Relaxed structures: Pnma Cr3C2(001) on Fm-3m K2Te(110)

6 cells of Cr3C2(001) on 2 of K2Te(110), with [010] along [1-10]; the film is strained by +3.0% and −0.2% in the plane and −0.9% along its normal. The learned potential PET-MAD placed the film on the substrate, for up to three pairs of terminations. DFT then relaxed up to 6 Å on each side of the interface, with the rest of the substrate held and the rest of the film rigid, and the same atoms of each slab alone.

The interface (48 C, 72 Cr, 28 K and 14 Te atoms), relaxed in r2SCAN+rVV10:
162
Lattice="5.7496 0 0 0 16.2622 0 0 0 43.2" pbc="T T F"
Te 5.744 -0.001 6.948
K 2.869 1.867 6.882
K 2.871 6.262 6.878
Te 5.744 8.13 6.948
K 2.869 9.998 6.882
K 2.871 14.393 6.878
Te 2.869 4.066 9.618
Te 2.869 12.197 9.618
K 5.747 2.044 9.714
K 5.747 6.087 9.716
K 5.747 10.175 9.714
K 5.747 14.218 9.716
Te 0 0 12.541
K 2.875 2.033 12.541
K 2.875 6.098 12.541
Te 0 8.131 12.541
K 2.875 10.164 12.541
K 2.875 14.229 12.541
K 0 2.033 15.416
Te 2.875 4.066 15.416
K 0 6.098 15.416
K 0 10.164 15.416
Te 2.875 12.197 15.416
K 0 14.229 15.416
Te 0 0 18.291
K 2.875 2.033 18.291
K 2.875 6.098 18.291
Te 0 8.131 18.291
K 2.875 10.164 18.291
K 2.875 14.229 18.291
Te 2.877 4.065 20.995
K 5.636 2.047 21.138
K 0.132 6.074 21.108
Te 2.893 12.188 21.133
K 0.078 10.207 21.22
K 5.701 14.212 21.242
K 3.513 5.875 23.795
K 3.194 9.913 24.039
K 2.109 2.728 24.064
K 2.638 14.223 24.101
Te 5.004 0.886 24.448
Te 0.621 7.42 24.511
Cr 0.651 0.139 26.65
Cr 3.579 0.152 26.658
Cr 0.66 5.576 26.653
Cr 0.663 11.074 26.702
Cr 4.982 2.295 26.841
Cr 3.529 5.605 26.774
Cr 2.075 7.721 26.832
Cr 4.996 7.733 26.836
Cr 3.55 11.096 26.758
Cr 4.986 13.113 26.915
Cr 2.107 2.236 26.966
Cr 2.096 13.106 26.954
C 2.101 4.285 27.079
C 4.973 4.322 27.116
C 2.107 9.788 27.101
C 4.975 9.79 27.117
C 2.111 15.187 27.119
C 4.983 15.128 27.163
C 0.643 1.664 28.091
C 3.571 1.659 28.092
C 0.662 7.122 28.082
C 3.539 7.152 28.08
C 0.659 12.532 28.151
C 3.549 12.553 28.161
Cr 0.667 3.675 28.373
Cr 3.538 3.661 28.382
Cr 0.668 9.107 28.362
Cr 3.534 9.096 28.352
Cr 0.687 14.527 28.4
Cr 3.529 14.531 28.401
Cr 4.986 0.344 28.729
Cr 2.102 5.774 28.702
Cr 4.977 5.786 28.712
Cr 2.106 0.337 28.769
Cr 2.102 11.187 28.779
Cr 4.981 11.192 28.776
C 2.103 3.559 29.902
C 4.98 3.552 29.901
C 2.101 8.978 29.886
C 4.98 8.978 29.885
C 2.106 14.393 29.93
C 4.981 14.394 29.922
Cr 0.665 7.404 30.145
Cr 3.54 7.408 30.15
Cr 0.66 1.989 30.157
Cr 3.551 1.986 30.159
Cr 0.665 12.834 30.183
Cr 3.544 12.835 30.184
Cr 0.665 4.713 30.681
Cr 3.542 4.717 30.676
Cr 0.664 10.127 30.688
Cr 3.543 10.127 30.683
Cr 0.661 15.556 30.694
Cr 3.55 15.555 30.694
C 4.981 0.842 30.957
C 2.105 0.855 30.955
C 2.105 6.278 30.955
C 4.977 6.276 30.956
C 2.105 11.678 30.962
C 4.979 11.674 30.965
Cr 2.104 3.061 32.096
Cr 4.979 3.061 32.096
Cr 2.104 8.482 32.096
Cr 4.979 8.482 32.096
Cr 2.104 13.903 32.096
Cr 4.979 13.903 32.096
Cr 0.667 0.991 32.472
Cr 3.542 0.991 32.472
Cr 0.667 6.412 32.472
Cr 3.542 6.412 32.472
Cr 0.667 11.833 32.472
Cr 3.542 11.833 32.472
C 0.667 4.387 32.705
C 3.541 4.387 32.705
C 0.667 9.808 32.705
C 3.541 9.808 32.705
C 0.667 15.228 32.705
C 3.541 15.228 32.705
C 2.106 1.534 33.803
C 4.981 1.534 33.803
C 2.106 6.954 33.803
C 4.981 6.954 33.803
C 2.106 12.375 33.803
C 4.981 12.375 33.803
Cr 2.103 4.947 34.045
Cr 4.977 4.947 34.045
Cr 2.103 10.368 34.045
Cr 4.977 10.368 34.045
Cr 2.103 15.788 34.045
Cr 4.977 15.788 34.045
Cr 0.667 2.907 34.253
Cr 3.542 2.907 34.253
Cr 0.667 8.328 34.253
Cr 3.542 8.328 34.253
Cr 0.667 13.749 34.253
Cr 3.542 13.749 34.253
C 0.667 5.245 35.611
C 3.541 5.245 35.611
C 0.667 10.665 35.611
C 3.541 10.665 35.611
C 0.667 16.086 35.611
C 3.541 16.086 35.611
Cr 2.105 1.33 35.797
Cr 4.98 1.33 35.797
Cr 2.105 6.751 35.797
Cr 4.98 6.751 35.797
Cr 2.105 12.172 35.797
Cr 4.98 12.172 35.797
Cr 2.103 3.914 36.161
Cr 4.978 3.914 36.161
Cr 2.103 9.335 36.161
Cr 4.978 9.335 36.161
Cr 2.103 14.756 36.161
Cr 4.978 14.756 36.161
C 0.666 2.563 36.323
C 3.541 2.563 36.323
C 0.666 7.983 36.323
C 3.541 7.983 36.323
C 0.666 13.404 36.323
C 3.541 13.404 36.323

The strained slab of Pnma Cr3C2(001) alone (48 C and 72 Cr atoms), relaxed in r2SCAN+rVV10:
120
Lattice="5.7496 0 0 0 16.2622 0 0 0 23.04" pbc="T T F"
Cr 0.67 0.209 6.71
Cr 3.545 0.209 6.71
Cr 0.67 5.629 6.71
Cr 3.545 5.629 6.71
Cr 0.67 11.05 6.71
Cr 3.545 11.05 6.71
Cr 2.108 2.261 6.911
Cr 4.983 2.262 6.911
Cr 2.108 7.682 6.911
Cr 4.982 7.682 6.911
Cr 2.108 13.103 6.911
Cr 4.983 13.103 6.911
C 2.108 4.326 7.117
C 4.983 4.326 7.116
C 2.108 9.746 7.116
C 4.983 9.747 7.116
C 2.108 15.167 7.116
C 4.983 15.167 7.116
C 0.671 1.688 8.126
C 3.545 1.688 8.126
C 0.671 7.109 8.126
C 3.545 7.109 8.126
C 0.671 12.529 8.126
C 3.545 12.529 8.126
Cr 0.671 3.678 8.378
Cr 3.545 3.678 8.378
Cr 0.67 9.099 8.378
Cr 3.546 9.099 8.378
Cr 0.671 14.52 8.378
Cr 3.546 14.52 8.378
Cr 2.108 0.341 8.736
Cr 4.983 0.342 8.736
Cr 2.108 5.762 8.736
Cr 4.983 5.762 8.736
Cr 2.108 11.183 8.736
Cr 4.983 11.183 8.736
C 2.108 3.552 9.906
C 4.983 3.552 9.906
C 2.108 8.973 9.906
C 4.983 8.973 9.906
C 2.108 14.393 9.906
C 4.983 14.394 9.906
Cr 0.671 1.979 10.168
Cr 3.546 1.979 10.168
Cr 0.671 7.4 10.168
Cr 3.546 7.4 10.168
Cr 0.671 12.821 10.168
Cr 3.546 12.821 10.168
Cr 0.671 4.695 10.697
Cr 3.546 4.695 10.697
Cr 0.671 10.115 10.697
Cr 3.546 10.115 10.697
Cr 0.671 15.536 10.697
Cr 3.546 15.536 10.697
C 2.108 0.838 10.961
C 4.983 0.838 10.961
C 2.108 6.259 10.961
C 4.983 6.259 10.961
C 2.108 11.68 10.961
C 4.983 11.68 10.961
Cr 2.108 3.055 12.103
Cr 4.982 3.055 12.103
Cr 2.108 8.476 12.103
Cr 4.982 8.476 12.103
Cr 2.108 13.896 12.103
Cr 4.982 13.896 12.103
Cr 0.671 0.985 12.48
Cr 3.546 0.985 12.48
Cr 0.671 6.406 12.48
Cr 3.546 6.406 12.48
Cr 0.671 11.826 12.48
Cr 3.546 11.826 12.48
C 0.67 4.381 12.712
C 3.545 4.381 12.712
C 0.67 9.801 12.712
C 3.545 9.801 12.712
C 0.67 15.222 12.712
C 3.545 15.222 12.712
C 2.109 1.527 13.811
C 4.984 1.527 13.811
C 2.109 6.948 13.811
C 4.984 6.948 13.811
C 2.109 12.369 13.811
C 4.984 12.369 13.811
Cr 2.106 4.941 14.052
Cr 4.981 4.941 14.052
Cr 2.106 10.361 14.052
Cr 4.981 10.361 14.052
Cr 2.106 15.782 14.052
Cr 4.981 15.782 14.052
Cr 0.671 2.901 14.26
Cr 3.546 2.901 14.26
Cr 0.671 8.322 14.26
Cr 3.546 8.322 14.26
Cr 0.671 13.742 14.26
Cr 3.546 13.742 14.26
C 0.67 5.238 15.618
C 3.545 5.238 15.618
C 0.67 10.659 15.618
C 3.545 10.659 15.618
C 0.67 16.08 15.618
C 3.545 16.08 15.618
Cr 2.109 1.324 15.804
Cr 4.983 1.324 15.804
Cr 2.109 6.745 15.804
Cr 4.983 6.745 15.804
Cr 2.109 12.165 15.804
Cr 4.983 12.165 15.804
Cr 2.106 3.908 16.168
Cr 4.981 3.908 16.168
Cr 2.106 9.329 16.168
Cr 4.981 9.329 16.168
Cr 2.106 14.749 16.168
Cr 4.981 14.749 16.168
C 0.67 2.556 16.33
C 3.544 2.556 16.33
C 0.67 7.977 16.33
C 3.544 7.977 16.33
C 0.67 13.398 16.33
C 3.544 13.398 16.33

The interface (48 C, 72 Cr, 28 K and 14 Te atoms), relaxed in r2SCAN+rVV10:
162
Lattice="5.7496 0 0 0 16.2622 0 0 0 43.2" pbc="T T F"
Te 5.744 -0.001 7.036
K 2.869 1.867 6.971
K 2.871 6.262 6.967
Te 5.744 8.13 7.036
K 2.869 9.998 6.971
K 2.871 14.393 6.967
Te 2.869 4.066 9.707
Te 2.869 12.197 9.707
K 5.747 2.044 9.803
K 5.747 6.087 9.805
K 5.747 10.175 9.803
K 5.747 14.218 9.805
Te 0 0 12.63
K 2.875 2.033 12.63
K 2.875 6.098 12.63
Te 0 8.131 12.63
K 2.875 10.164 12.63
K 2.875 14.229 12.63
K 0 2.033 15.505
Te 2.875 4.066 15.505
K 0 6.098 15.505
K 0 10.164 15.505
Te 2.875 12.197 15.505
K 0 14.229 15.505
Te 0 0 18.38
K 2.875 2.033 18.38
K 2.875 6.098 18.38
Te 0 8.131 18.38
K 2.875 10.164 18.38
K 2.875 14.229 18.38
Te 2.845 12.184 21.098
K 5.652 14.124 21.122
K 0.083 10.182 21.195
Te 2.877 4.09 21.288
K 0.098 6.124 21.343
K 5.631 1.966 21.358
K 3.279 6.487 24.007
K 3.432 10.547 23.974
K 2.487 1.9 24.07
Te 5.099 15.655 24.134
K 2.19 13.776 24.185
Te 0.544 8.643 24.318
C 2.106 0.824 26.634
C 2.094 11.685 26.631
C 4.977 0.883 26.732
C 2.102 6.226 26.668
C 4.956 6.221 26.655
Cr 0.657 10.308 26.697
C 4.972 11.664 26.655
Cr 0.63 15.779 26.693
Cr 3.588 15.771 26.701
Cr 0.66 4.892 26.784
Cr 3.53 4.882 26.824
Cr 3.53 10.299 26.866
Cr 0.647 7.522 27.045
Cr 0.674 2.094 27.175
Cr 3.531 2.094 27.183
Cr 3.531 7.489 27.198
Cr 0.64 12.919 27.151
Cr 3.551 12.899 27.173
C 2.094 3.555 27.354
C 4.979 3.564 27.387
C 2.101 8.987 27.397
C 4.961 8.984 27.409
C 4.976 14.414 27.389
C 2.101 14.477 27.378
Cr 2.102 0.509 28.686
Cr 4.978 0.518 28.71
Cr 2.05 5.958 28.708
Cr 5.016 5.958 28.706
Cr 2.065 11.364 28.695
Cr 5.003 11.36 28.707
Cr 0.656 3.899 28.921
Cr 3.54 3.9 28.931
Cr 0.658 9.297 28.888
Cr 3.533 9.311 28.941
Cr 0.66 14.733 28.89
Cr 3.54 14.729 28.892
C 0.668 1.86 29.168
C 3.533 1.862 29.171
C 0.658 7.297 29.177
C 3.533 7.275 29.17
C 0.661 12.721 29.157
C 3.533 12.699 29.162
C 2.094 4.461 30.241
C 4.977 4.464 30.245
C 2.088 9.882 30.246
C 4.98 9.88 30.248
C 2.099 15.295 30.243
C 4.975 15.293 30.242
Cr 2.099 2.423 30.483
Cr 4.974 2.422 30.485
Cr 2.101 7.853 30.48
Cr 4.966 7.853 30.479
Cr 2.099 13.275 30.469
Cr 4.971 13.272 30.473
Cr 0.665 0.372 30.838
Cr 3.534 0.369 30.836
Cr 3.534 5.798 30.832
Cr 0.662 11.223 30.847
Cr 3.533 11.221 30.835
Cr 0.661 5.798 30.86
C 0.661 2.591 32.009
C 3.536 2.591 32.009
C 0.661 8.012 32.009
C 3.536 8.012 32.009
C 0.661 13.433 32.009
C 3.536 13.433 32.009
Cr 2.097 4.153 32.257
Cr 4.971 4.153 32.257
Cr 2.097 9.573 32.257
Cr 4.971 9.573 32.257
Cr 2.097 14.994 32.257
Cr 4.971 14.994 32.257
Cr 2.099 1.423 32.776
Cr 4.974 1.423 32.776
Cr 2.099 6.844 32.776
Cr 4.974 6.844 32.776
Cr 2.099 12.265 32.776
Cr 4.974 12.265 32.776
C 0.661 5.301 33.027
C 3.536 5.301 33.027
C 0.661 10.722 33.027
C 3.536 10.722 33.027
C 0.661 16.143 33.027
C 3.536 16.143 33.027
Cr 0.661 3.092 34.206
Cr 3.535 3.092 34.206
Cr 0.661 8.513 34.206
Cr 3.535 8.513 34.206
Cr 0.661 13.934 34.206
Cr 3.535 13.934 34.206
Cr 2.096 5.162 34.61
Cr 4.971 5.162 34.61
Cr 2.096 10.583 34.61
Cr 4.971 10.583 34.61
Cr 2.096 16.004 34.61
Cr 4.971 16.004 34.61
C 2.098 1.73 34.816
C 4.973 1.73 34.816
C 2.098 7.15 34.816
C 4.973 7.15 34.816
C 2.098 12.571 34.816
C 4.973 12.571 34.816
C 0.659 4.513 35.822
C 3.533 4.513 35.822
C 0.659 9.934 35.822
C 3.533 9.934 35.822
C 0.659 15.354 35.822
C 3.533 15.354 35.822
Cr 0.661 1.174 36.058
Cr 3.536 1.174 36.058
Cr 0.661 6.594 36.058
Cr 3.536 6.594 36.058
Cr 0.661 12.015 36.058
Cr 3.536 12.015 36.058
Cr 2.092 3.212 36.237
Cr 4.967 3.212 36.237
Cr 2.092 8.633 36.237
Cr 4.967 8.633 36.237
Cr 2.092 14.054 36.237
Cr 4.967 14.054 36.237

The strained slab of Pnma Cr3C2(001) alone (48 C and 72 Cr atoms), relaxed in r2SCAN+rVV10:
120
Lattice="5.7496 0 0 0 16.2622 0 0 0 23.04" pbc="T T F"
C 2.1 0.808 6.768
C 4.975 0.808 6.768
C 2.1 6.229 6.768
C 4.975 6.229 6.768
C 2.1 11.65 6.768
C 4.975 11.65 6.768
Cr 0.663 4.894 6.894
Cr 3.537 4.894 6.894
Cr 0.663 10.315 6.894
Cr 3.538 10.315 6.894
Cr 0.663 15.736 6.894
Cr 3.537 15.736 6.894
Cr 0.663 2.059 7.244
Cr 3.537 2.059 7.244
Cr 0.663 7.479 7.244
Cr 3.537 7.479 7.244
Cr 0.663 12.9 7.244
Cr 3.537 12.9 7.244
C 2.1 3.545 7.445
C 4.975 3.545 7.445
C 2.1 8.966 7.445
C 4.975 8.966 7.445
C 2.1 14.387 7.445
C 4.975 14.387 7.445
Cr 2.1 0.523 8.807
Cr 4.975 0.523 8.807
Cr 2.1 5.944 8.807
Cr 4.975 5.944 8.807
Cr 2.1 11.364 8.807
Cr 4.975 11.364 8.807
Cr 0.663 3.883 8.996
Cr 3.537 3.883 8.996
Cr 0.663 9.303 8.996
Cr 3.538 9.303 8.996
Cr 0.663 14.724 8.996
Cr 3.537 14.724 8.996
C 0.663 1.867 9.257
C 3.538 1.867 9.257
C 0.663 7.288 9.257
C 3.538 7.288 9.257
C 0.663 12.709 9.257
C 3.538 12.709 9.257
C 2.1 4.449 10.332
C 4.975 4.449 10.332
C 2.1 9.87 10.332
C 4.975 9.87 10.332
C 2.1 15.291 10.332
C 4.975 15.29 10.332
Cr 2.1 2.422 10.566
Cr 4.975 2.422 10.566
Cr 2.1 7.843 10.566
Cr 4.975 7.843 10.566
Cr 2.1 13.263 10.566
Cr 4.975 13.263 10.566
Cr 0.663 0.365 10.944
Cr 3.538 0.365 10.944
Cr 0.663 5.786 10.944
Cr 3.538 5.786 10.944
Cr 0.663 11.207 10.944
Cr 3.538 11.207 10.944
C 0.663 2.579 12.1
C 3.538 2.579 12.1
C 0.663 8 12.1
C 3.538 8 12.1
C 0.663 13.42 12.1
C 3.538 13.42 12.1
Cr 2.099 4.14 12.348
Cr 4.974 4.14 12.348
Cr 2.099 9.561 12.348
Cr 4.974 9.561 12.348
Cr 2.099 14.982 12.348
Cr 4.974 14.982 12.348
Cr 2.102 1.411 12.867
Cr 4.976 1.411 12.867
Cr 2.102 6.832 12.867
Cr 4.976 6.832 12.867
Cr 2.102 12.253 12.867
Cr 4.976 12.253 12.867
C 0.663 5.289 13.118
C 3.538 5.289 13.118
C 0.663 10.71 13.118
C 3.538 10.71 13.118
C 0.663 16.13 13.118
C 3.538 16.13 13.118
Cr 0.663 3.08 14.296
Cr 3.538 3.08 14.296
Cr 0.663 8.501 14.296
Cr 3.538 8.501 14.296
Cr 0.663 13.922 14.296
Cr 3.538 13.922 14.296
Cr 2.099 5.15 14.701
Cr 4.974 5.15 14.701
Cr 2.099 10.571 14.701
Cr 4.974 10.571 14.701
Cr 2.099 15.992 14.701
Cr 4.974 15.992 14.701
C 2.1 1.717 14.906
C 4.975 1.717 14.906
C 2.1 7.138 14.906
C 4.975 7.138 14.906
C 2.1 12.559 14.906
C 4.975 12.559 14.906
C 0.661 4.5 15.913
C 3.536 4.5 15.913
C 0.661 9.921 15.913
C 3.536 9.921 15.913
C 0.661 15.342 15.913
C 3.536 15.342 15.913
Cr 0.664 1.161 16.149
Cr 3.538 1.161 16.149
Cr 0.664 6.582 16.149
Cr 3.538 6.582 16.149
Cr 0.664 12.003 16.149
Cr 3.538 12.003 16.149
Cr 2.095 3.2 16.328
Cr 4.969 3.2 16.328
Cr 2.095 8.621 16.328
Cr 4.969 8.621 16.328
Cr 2.095 14.041 16.328
Cr 4.969 14.041 16.328
